Relaxed structures from a DFT study of these cases:
- the reaction Sc(acac)* + Hacac(g) → Sc(acac)2* + H* (on O) at a top Sc atom (originally bonded to 5 O) on bare bixbyite Sc2O3(111)
- a top Sc atom (originally bonded to 5 O) carrying 2 acac (the surface has 2 H on its O atoms) on bare bixbyite Sc2O3(111)
- a top Sc atom (originally bonded to 5 O) carrying 1 acac (the surface has 1 H on its O atoms) on bare bixbyite Sc2O3(111)

They can include metastable forms and reference structures, such as a clean host or a free molecule. Learned potentials proposed many of the starting structures, and made any amorphous part.

A slab (C10H16O76Sc48), relaxed in r2SCAN+rVV10 with the first 34 atoms held:
150
Lattice="13.8763 0 0 6.9381 12.0172 0 0 0 27.5" pbc="T T F"
O 6.898 2.085 6
O 8.621 4.931 6
O 5.295 5.001 6
O 10.243 1.831 6.31
O 3.403 2.231 6.31
O 7.169 7.955 6.31
O 14.059 1.939 6.417
O 8.526 10.889 6.417
O 19.044 11.206 6.417
O 15.714 4.765 6.463
O 10.146 8.044 6.463
O 15.769 11.226 6.463
Sc 6.938 4.006 6.726
Sc 1.949 0.896 6.787
Sc 12.126 1.24 6.786
Sc 6.74 9.881 6.786
Sc 5.207 1.409 6.898
Sc 10.053 3.804 6.898
Sc 5.555 6.804 6.898
Sc 8.414 1.132 7.011
Sc 13.979 3.92 7.026
Sc 3.711 4.165 7.011
Sc 8.689 6.721 7.011
Sc 10.282 9.968 7.026
Sc 17.368 10.146 7.026
O 13.538 6.071 7.293
Sc 15.597 6.64 7.262
Sc 11.828 7.207 7.261
O 15.726 8.689 7.293
O 12.365 9.275 7.293
Sc 14.204 10.188 7.261
O 12.027 3.328 7.557
O 18.856 8.752 7.557
O 10.745 11.954 7.557
O 6.599 0.078 7.714
O 10.502 5.677 7.737
O 3.709 6.258 7.731
O 5.384 3.07 8.004
O 8.528 3.104 8.008
O 6.913 5.832 8.007
O 12.194 0.882 8.801
O 1.585 1.004 8.779
O 7.025 10.14 8.782
O 14.214 3.943 9.033
O 10.148 9.757 9.032
O 17.24 10.343 9.052
O 8.821 0.709 9.24
O 3.171 4.016 9.184
O 8.832 7.283 9.211
O 15.42 6.789 9.289
O 12.03 7.292 9.268
O 14.173 9.957 9.29
Sc 19.063 9.286 9.539
Sc 12.372 2.889 9.575
Sc 13.558 5.876 9.589
Sc 12.167 9.358 9.572
Sc 10.16 11.855 9.55
Sc 6.911 0.03 9.741
Sc 15.899 8.838 9.668
Sc 3.484 5.995 9.761
Sc 10.397 6.011 9.771
Sc 20.794 12.013 9.81
Sc 1.774 2.743 9.972
Sc 8.631 2.653 9.989
Sc 4.956 3.188 9.961
Sc 7.246 6.168 9.977
Sc 8.409 9.121 10.033
Sc 10.653 0.141 10.085
O 6.645 2.05 10.344
O 8.772 4.738 10.289
O 5.41 5.204 10.307
O 11.96 11.284 10.329
O 11.975 4.747 10.38
O 17.669 7.967 10.352
O 3.577 1.674 10.519
O 10.634 2.234 10.59
O 6.568 8.096 10.57
O 13.835 1.903 10.743
O 19.258 11.021 10.73
O 8.588 11.158 10.813
O 12.26 8.88 11.531
O 13.916 6.222 11.558
O 15.626 9.086 11.703
O 14.118 11.896 11.742
O 17.131 5.78 11.825
O 10.308 6.355 11.82
H 18.863 10.042 11.827
O 1.981 3.299 11.989
O 8.737 8.724 12.015
O 10.066 0.009 12.15
O 8.453 2.802 12.255
Sc 8.963 4.853 12.297
Sc 5.248 5.304 12.334
O 7.262 5.989 12.278
Sc 6.65 1.761 12.434
O 5.12 3.285 12.367
Sc 3.458 1.886 12.526
Sc 12.139 5.31 12.536
Sc 17.207 7.782 12.494
Sc 12.329 10.863 12.466
Sc 10.452 2.127 12.648
Sc 6.681 8.118 12.631
Sc 14.128 2.174 12.736
Sc 15.276 5.239 12.659
Sc 10.745 8.185 12.659
O 18.683 9.529 12.677
Sc 13.895 8.03 12.817
Sc 8.804 10.766 12.833
Sc 15.386 10.822 12.788
O 12.378 1.204 13.01
O 4.991 0.742 13.084
O 1.794 0.823 13.179
O 10.656 4.038 13.154
O 13.669 4.1 13.26
O 5.08 7.053 13.305
O 10.598 10.153 13.289
Sc 18.468 11.506 13.483
O 12.213 7.093 13.554
O 15.567 7.056 13.55
O 13.763 9.91 13.551
O 7.336 9.731 13.901
O 7.775 0.602 14.164
O 16.632 10.507 14.495
H 6.773 10.104 14.597
O 10.499 1.143 14.703
C 7.578 0.379 15.395
O 19.379 11.22 15.364
H 5.552 0.874 15.648
H 10.513 3.69 15.554
C 16.17 10.535 15.703
C 10.83 1.625 15.831
H 6.632 2.252 15.796
C 6.513 1.198 16.063
H 9.087 2.81 16.084
C 10.164 2.904 16.233
C 15.191 11.414 16.152
H 16.388 8.522 16.26
C 19.493 11.937 16.415
H 17.824 9.494 16.528
C 16.736 9.498 16.616
C 11.79 1.054 16.686
H 7.63 11.476 16.896
H 6.503 1.092 17.145
H 14.897 11.318 17.188
H 10.375 3.183 17.263
C 6.658 11.485 17.395
H 11.976 1.563 17.621
H 16.435 9.635 17.652
H 6.447 10.456 17.695
H 13.648 0.102 18.278

A slab (C10H16O76Sc48), relaxed in r2SCAN+rVV10 with the first 34 atoms held:
150
Lattice="13.8763 0 0 6.9381 12.0172 0 0 0 27.5" pbc="T T F"
O 6.898 2.085 6
O 8.621 4.931 6
O 5.295 5.001 6
O 10.243 1.831 6.31
O 3.403 2.231 6.31
O 7.169 7.955 6.31
O 14.059 1.939 6.417
O 8.526 10.889 6.417
O 19.044 11.206 6.417
O 15.714 4.765 6.463
O 10.146 8.044 6.463
O 15.769 11.226 6.463
Sc 6.938 4.006 6.726
Sc 1.949 0.896 6.787
Sc 12.126 1.24 6.786
Sc 6.74 9.881 6.786
Sc 5.207 1.409 6.898
Sc 10.053 3.804 6.898
Sc 5.555 6.804 6.898
Sc 8.414 1.132 7.011
Sc 13.979 3.92 7.026
Sc 3.711 4.165 7.011
Sc 8.689 6.721 7.011
Sc 10.282 9.968 7.026
Sc 17.368 10.146 7.026
O 13.538 6.071 7.293
Sc 15.597 6.64 7.262
Sc 11.828 7.207 7.261
O 15.726 8.689 7.293
O 12.365 9.275 7.293
Sc 14.204 10.188 7.261
O 12.027 3.328 7.557
O 18.856 8.752 7.557
O 10.745 11.954 7.557
O 6.604 0.084 7.742
O 10.512 5.673 7.721
O 3.705 6.265 7.731
O 5.374 3.076 7.998
O 8.531 3.098 8.012
O 6.912 5.813 7.985
O 12.191 0.853 8.809
O 1.581 1.012 8.77
O 6.986 10.169 8.79
O 14.212 3.941 9.028
O 10.165 9.769 9.025
O 17.272 10.342 9.063
O 8.819 0.698 9.248
O 3.155 4.028 9.179
O 8.836 7.268 9.164
O 15.415 6.793 9.285
O 12.036 7.291 9.268
O 14.168 9.954 9.303
Sc 10.191 11.869 9.542
Sc 12.352 2.887 9.581
Sc 13.55 5.872 9.576
Sc 15.895 8.839 9.645
Sc 19.08 9.264 9.601
Sc 17.337 6.011 9.749
Sc 12.154 9.337 9.651
Sc 6.921 0.005 9.78
Sc 13.867 0.017 9.791
Sc 10.401 6.011 9.763
Sc 4.933 3.211 9.95
Sc 7.252 6.133 9.939
Sc 8.413 9.121 9.949
Sc 1.764 2.747 9.963
Sc 8.648 2.66 9.998
Sc 10.624 0.152 10.065
O 6.631 2.056 10.321
O 8.798 4.725 10.296
O 5.366 5.238 10.262
O 11.973 4.741 10.354
O 17.663 7.988 10.382
O 11.971 11.291 10.374
O 3.573 1.688 10.513
O 10.618 2.219 10.591
O 6.637 8.053 10.551
O 13.835 1.907 10.729
O 8.602 11.209 10.756
O 19.288 10.996 10.888
O 13.888 6.217 11.547
O 12.183 8.878 11.603
O 15.562 9.02 11.656
O 17.093 5.794 11.835
O 10.318 6.366 11.779
O 14.162 11.937 11.826
O 8.802 8.821 11.877
O 1.962 3.306 11.98
O 17.056 11.95 12.111
O 7.21 5.86 12.167
Sc 6.604 1.83 12.346
O 8.428 2.784 12.295
O 5.077 3.346 12.298
Sc 9.001 4.873 12.331
Sc 5.204 5.385 12.27
Sc 3.453 1.904 12.521
Sc 12.12 5.316 12.506
Sc 17.075 7.769 12.501
Sc 12.306 10.851 12.532
Sc 7.09 7.877 12.645
Sc 10.422 2.077 12.727
Sc 14.122 2.204 12.724
Sc 15.232 5.23 12.658
Sc 8.776 10.813 12.725
Sc 13.793 8.012 12.815
Sc 15.429 10.742 12.798
O 12.361 1.225 12.917
Sc 10.578 8.123 12.859
Sc 18.852 11.365 12.884
O 5.003 0.79 13.085
O 10.677 4.02 13.081
O 5.139 7.323 13.063
O 1.773 0.838 13.158
O 13.649 4.099 13.266
O 6.832 10.019 13.343
O 10.529 10.191 13.331
O 12.176 7.046 13.592
O 15.506 7.019 13.57
O 13.764 9.882 13.554
O 17.132 9.733 13.88
O 8.761 7.377 13.993
H 6.589 10.157 14.276
O 15.333 11.956 14.54
O 10.436 1.68 14.822
H 8.754 7.135 14.921
O 19.214 11.383 15.024
C 17.069 9.607 15.194
H 4.877 8.305 15.304
H 11.132 4.202 15.503
H 17.194 7.531 15.51
C 11.196 2.109 15.735
C 15.658 11.628 15.704
C 17.774 8.425 15.768
C 12.776 0.143 15.9
H 7.921 11.735 15.894
C 16.403 10.466 16.039
C 12.301 1.407 16.26
C 10.896 3.475 16.286
H 7.883 1.428 16.435
H 9.825 3.555 16.483
C 7.077 11.647 16.59
C 8.262 0.489 16.832
H 6.955 10.59 16.831
H 17.858 8.49 16.851
H 12.848 1.909 17.047
H 16.507 10.261 17.096
H 11.462 3.71 17.185
H 14.398 11.999 17.377
H 0.389 0.186 17.491
H 9.073 0.678 17.536

A slab (C10H16O76Sc48), relaxed in r2SCAN+rVV10 with the first 34 atoms held:
150
Lattice="13.8763 0 0 6.9381 12.0172 0 0 0 27.5" pbc="T T F"
O 6.898 2.085 6
O 8.621 4.931 6
O 5.295 5.001 6
O 10.243 1.831 6.31
O 3.403 2.231 6.31
O 7.169 7.955 6.31
O 14.059 1.939 6.417
O 8.526 10.889 6.417
O 19.044 11.206 6.417
O 15.714 4.765 6.463
O 10.146 8.044 6.463
O 15.769 11.226 6.463
Sc 6.938 4.006 6.726
Sc 1.949 0.896 6.787
Sc 12.126 1.24 6.786
Sc 6.74 9.881 6.786
Sc 5.207 1.409 6.898
Sc 10.053 3.804 6.898
Sc 5.555 6.804 6.898
Sc 8.414 1.132 7.011
Sc 13.979 3.92 7.026
Sc 3.711 4.165 7.011
Sc 8.689 6.721 7.011
Sc 10.282 9.968 7.026
Sc 17.368 10.146 7.026
O 13.538 6.071 7.293
Sc 15.597 6.64 7.262
Sc 11.828 7.207 7.261
O 15.726 8.689 7.293
O 12.365 9.275 7.293
Sc 14.204 10.188 7.261
O 12.027 3.328 7.557
O 18.856 8.752 7.557
O 10.745 11.954 7.557
O 6.605 0.084 7.74
O 10.515 5.67 7.716
O 3.702 6.265 7.725
O 5.374 3.077 7.993
O 8.525 3.113 8.012
O 6.917 5.812 7.978
O 12.199 0.86 8.802
O 1.576 1 8.779
O 6.998 10.154 8.797
O 14.214 3.933 9.029
O 10.166 9.762 9.035
O 17.268 10.34 9.056
O 8.816 0.72 9.236
O 3.141 4.02 9.171
O 8.841 7.266 9.18
O 15.412 6.798 9.285
O 12.042 7.289 9.268
O 14.174 9.96 9.302
Sc 12.377 2.891 9.564
Sc 13.552 5.875 9.587
Sc 15.897 8.839 9.646
Sc 12.163 9.337 9.647
Sc 19.087 9.266 9.597
Sc 10.175 11.85 9.562
Sc 17.333 6.005 9.739
Sc 6.926 0.013 9.774
Sc 10.403 5.993 9.759
Sc 6.946 12.012 9.812
Sc 4.921 3.206 9.938
Sc 7.256 6.118 9.936
Sc 10.629 0.146 10.022
Sc 1.761 2.738 9.972
Sc 8.623 2.698 9.992
Sc 8.424 9.124 10.002
O 5.348 5.229 10.232
O 6.633 2.069 10.313
O 8.814 4.74 10.328
O 11.992 4.727 10.362
O 17.669 7.987 10.377
O 11.979 11.291 10.376
O 3.571 1.68 10.503
O 10.616 2.246 10.562
O 6.638 8.052 10.559
O 13.818 1.894 10.754
O 8.59 11.178 10.798
O 19.266 11.02 10.859
O 13.899 6.216 11.56
O 12.237 8.875 11.602
O 15.585 9.045 11.662
O 17.078 5.79 11.813
O 10.384 6.366 11.761
O 14.176 11.957 11.822
O 8.804 8.783 11.949
O 1.959 3.308 11.98
O 7.167 5.831 12.098
O 17.067 11.979 12.058
Sc 5.187 5.36 12.248
Sc 6.607 1.851 12.341
O 8.428 2.799 12.306
O 5.069 3.333 12.279
Sc 9.019 4.986 12.421
Sc 3.451 1.89 12.507
Sc 12.142 5.308 12.532
Sc 17.094 7.758 12.488
Sc 12.329 10.862 12.527
Sc 10.424 2.113 12.563
Sc 7.056 7.838 12.614
Sc 14.118 2.194 12.74
Sc 15.242 5.228 12.668
Sc 13.827 8.031 12.827
Sc 10.628 8.118 12.835
Sc 15.459 10.779 12.785
Sc 8.758 10.778 12.868
Sc 18.855 11.352 12.872
O 12.283 1.271 13.015
O 1.785 0.85 13.093
O 5.018 0.795 13.109
O 10.67 4.01 13.121
O 5.119 7.262 13.079
O 6.632 9.929 13.152
O 13.663 4.093 13.286
O 10.582 10.17 13.299
O 15.531 7.029 13.572
O 12.215 7.054 13.599
O 13.816 9.923 13.574
O 8.814 6.965 13.863
O 17.195 9.778 13.86
H 6.702 10.104 14.115
O 8.7 0.107 14.48
H 8.818 6.86 14.819
O 8.183 10.759 15.005
O 19.287 11.428 15.009
C 17.101 9.632 15.161
H 4.914 8.351 15.288
H 3.37 0.19 15.447
H 17.237 7.563 15.498
C 12.77 0.372 15.725
H 10.802 1.212 15.72
C 15.693 11.649 15.654
H 12.108 2.411 15.842
C 17.81 8.464 15.75
C 8.26 11.762 15.777
C 16.363 10.459 15.996
C 14.099 0.54 16.145
C 11.775 1.42 16.159
C 2.689 0.085 16.297
H 6.983 0.332 16.551
H 8.322 1.47 16.633
C 8.06 0.415 16.726
H 14.296 1.382 16.797
H 17.892 8.542 16.832
H 2.702 0.986 16.909
H 9.998 11.258 16.883
H 16.355 10.184 17.042
H 11.681 1.435 17.248
H 8.287 0.061 17.729

A slab (C10H16O76Sc48), relaxed in r2SCAN+rVV10 with the first 34 atoms held:
150
Lattice="13.8763 0 0 6.9381 12.0172 0 0 0 27.5" pbc="T T F"
O 6.898 2.085 6
O 8.621 4.931 6
O 5.295 5.001 6
O 10.243 1.831 6.31
O 3.403 2.231 6.31
O 7.169 7.955 6.31
O 14.059 1.939 6.417
O 8.526 10.889 6.417
O 19.044 11.206 6.417
O 15.714 4.765 6.463
O 10.146 8.044 6.463
O 15.769 11.226 6.463
Sc 6.938 4.006 6.726
Sc 1.949 0.896 6.787
Sc 12.126 1.24 6.786
Sc 6.74 9.881 6.786
Sc 5.207 1.409 6.898
Sc 10.053 3.804 6.898
Sc 5.555 6.804 6.898
Sc 8.414 1.132 7.011
Sc 13.979 3.92 7.026
Sc 3.711 4.165 7.011
Sc 8.689 6.721 7.011
Sc 10.282 9.968 7.026
Sc 17.368 10.146 7.026
O 13.538 6.071 7.293
Sc 15.597 6.64 7.262
Sc 11.828 7.207 7.261
O 15.726 8.689 7.293
O 12.365 9.275 7.293
Sc 14.204 10.188 7.261
O 12.027 3.328 7.557
O 18.856 8.752 7.557
O 10.745 11.954 7.557
O 6.602 0.077 7.733
O 10.504 5.674 7.74
O 3.705 6.274 7.728
O 5.376 3.081 7.994
O 8.526 3.108 7.999
O 6.924 5.823 7.997
O 12.192 0.862 8.78
O 1.582 0.979 8.775
O 7.022 10.13 8.788
O 14.194 3.937 9.026
O 10.171 9.763 9.046
O 17.246 10.339 9.039
O 8.817 0.707 9.216
O 3.159 4.042 9.169
O 8.855 7.275 9.211
O 15.414 6.801 9.299
O 12.052 7.283 9.289
O 14.178 9.962 9.29
Sc 12.368 2.878 9.551
Sc 15.893 8.836 9.633
Sc 19.069 9.291 9.567
Sc 12.174 9.359 9.596
Sc 10.175 11.889 9.604
Sc 13.59 5.855 9.669
Sc 3.473 6.012 9.749
Sc 6.926 0.009 9.764
Sc 10.409 6.013 9.767
Sc 6.938 11.988 9.793
Sc 1.76 2.739 9.935
Sc 7.26 6.137 9.949
Sc 10.643 0.127 10.027
Sc 8.621 2.646 9.955
Sc 4.922 3.21 9.966
Sc 8.441 9.138 10.031
O 6.64 2.046 10.276
O 8.787 4.72 10.294
O 5.383 5.275 10.295
O 11.972 4.731 10.392
O 17.665 8.005 10.373
O 11.987 11.299 10.37
O 6.613 8.065 10.502
O 3.55 1.737 10.562
O 10.62 2.231 10.552
O 13.783 1.844 10.713
O 19.229 11.029 10.782
O 8.593 11.141 10.797
O 12.3 8.881 11.55
O 13.939 6.068 11.673
O 15.557 9.03 11.655
O 15.625 3.346 11.848
O 17.09 5.797 11.813
O 10.327 6.334 11.841
O 14.169 11.958 11.822
O 8.8 8.668 12.048
O 17.081 11.96 12.058
O 5.162 3.356 12.18
Sc 6.586 1.847 12.313
O 8.444 2.754 12.266
Sc 8.981 4.801 12.303
Sc 5.214 5.375 12.318
O 7.261 5.912 12.303
Sc 12.086 5.357 12.494
Sc 17.075 7.776 12.47
Sc 6.841 8.088 12.503
Sc 12.328 10.928 12.528
Sc 10.462 2.032 12.551
Sc 3.421 2.119 12.675
Sc 14.142 2.094 12.676
Sc 10.767 8.233 12.676
Sc 13.889 8.008 12.833
Sc 15.468 10.783 12.779
Sc 15.478 5.141 12.883
O 6.659 10.025 12.92
Sc 8.663 10.769 12.902
Sc 18.952 11.275 12.921
O 1.784 0.874 13.042
O 12.313 1.255 13.012
O 4.981 0.863 13.109
O 10.702 3.964 13.112
O 5.061 7.296 13.08
O 10.588 10.187 13.236
O 13.632 4.048 13.564
O 12.206 7.086 13.576
O 15.567 7.053 13.613
O 13.808 9.919 13.556
O 17.216 9.785 13.846
O 2.96 3.835 14.034
H 13.264 3.94 14.448
O 8.683 0.081 14.486
H 3.19 3.896 14.964
O 8.212 10.89 15
O 19.233 11.487 15.035
C 17.159 9.647 15.151
H 3.356 0.365 15.393
H 17.783 7.626 15.353
H 5.191 8.822 15.459
H 11.137 1.794 15.594
C 15.646 11.585 15.644
C 8.254 11.904 15.743
C 12.717 0.383 15.805
C 18.037 8.609 15.755
C 16.345 10.408 15.979
C 14.057 0.629 16.143
C 2.672 0.31 16.245
C 11.666 1.284 16.405
H 6.889 0.221 16.477
C 7.955 0.301 16.713
H 8.214 1.361 16.678
H 2.655 1.257 16.784
H 14.236 1.45 16.825
H 17.959 8.599 16.839
H 10.932 0.67 16.932
H 9.998 11.546 16.903
H 16.341 10.128 17.023
H 12.073 2.027 17.089
H 15.069 11.923 17.711
